Relaxed structures: Fm-3m PaAs(100) on Amm2 BaTiO3(100)

1 cell of PaAs(100) on 1 of BaTiO3(100), with [01-1] along [011]; the film is strained by −1.5% and −1.7% in the plane and +0.7% along its normal. The learned potential PET-MAD placed the film on the substrate, for up to three pairs of terminations. DFT then relaxed up to 6 Å on each side of the interface, with the rest of the substrate held and the rest of the film rigid, and the same atoms of each slab alone.

The interface (4 As, 5 Ba, 15 O, 4 Pa and 5 Ti atoms), relaxed in r2SCAN+rVV10:
33
Lattice="4.0134 0 0 0.0106 4.0134 0 0 0 43.2" pbc="T T F"
O 2.067 2.065 7.099
Ba 0.015 4.011 7.147
O 2.048 0.068 9.006
O 0.071 2.046 9.006
Ti 1.984 1.973 8.992
Ba 0.006 0.003 11.043
O 2.067 2.062 11.034
O 2.055 0.081 13.004
Ti 1.97 1.965 13.004
O 0.087 2.055 13.004
Ba 0.005 0.005 14.99
O 2.067 2.062 14.99
O 2.055 0.081 16.976
Ti 1.97 1.965 16.976
O 0.087 2.055 16.976
Ba 0.005 0.005 18.962
O 2.067 2.062 18.962
Ti 2.033 2.029 20.923
O 2.042 0.041 20.973
O 0.048 2.041 20.973
Ba 0.032 0.032 22.85
O 2.047 2.04 22.981
Ti 2.049 2.041 24.919
O 2.044 0.034 25.08
O 0.042 2.04 25.08
Pa 0.04 0.034 26.697
As 2.051 2.041 27.514
As 0.042 0.035 30.047
Pa 2.054 2.041 30.282
As 2.051 2.037 33.051
Pa 0.044 0.028 33.177
Pa 2.053 2.017 35.801
As 0.036 0.005 36.205

The strained slab of Fm-3m PaAs(100) alone (4 As and 4 Pa atoms), relaxed in r2SCAN+rVV10:
8
Lattice="4.0134 0 0 0.0106 4.0134 0 0 0 22.4" pbc="T T F"
As 2.062 2.04 6.64
Pa 0.049 0.032 7.063
Pa 2.062 2.048 9.686
As 0.051 0.041 9.864
As 2.061 2.052 12.578
Pa 0.053 0.044 12.704
Pa 2.062 2.033 15.328
As 0.045 0.02 15.732

The interface (4 As, 5 Ba, 15 O, 4 Pa and 5 Ti atoms), relaxed in r2SCAN+rVV10:
33
Lattice="4.0134 0 0 0.0106 4.0134 0 0 0 43.2" pbc="T T F"
O 2.101 0.146 6.741
O 0.157 2.097 6.74
Ti 1.956 1.95 6.861
Ba 0.008 0.006 8.658
O 2.075 2.068 8.74
O 2.066 0.1 10.727
Ti 1.951 1.947 10.742
O 0.108 2.064 10.726
Ba 0.005 0.005 12.708
O 2.067 2.062 12.708
O 2.055 0.081 14.693
Ti 1.97 1.965 14.693
O 0.087 2.055 14.693
Ba 0.005 0.005 16.679
O 2.067 2.062 16.679
O 2.055 0.081 18.665
Ti 1.97 1.965 18.665
O 0.087 2.055 18.665
Ba 0.012 0.012 20.635
O 2.041 2.035 20.722
Ti 2.033 2.028 22.558
O 2.035 0.027 22.779
O 0.033 2.034 22.779
Ba 0.025 0.024 24.601
O 2.035 2.029 25.454
Pa 2.034 2.028 27.527
As 0.022 0.021 27.703
As 2.031 2.025 30.55
Pa 0.019 0.018 30.583
As 0.014 0.017 33.4
Pa 2.03 2.022 33.526
Pa 0.025 4.011 36.15
As 2.022 1.998 36.554
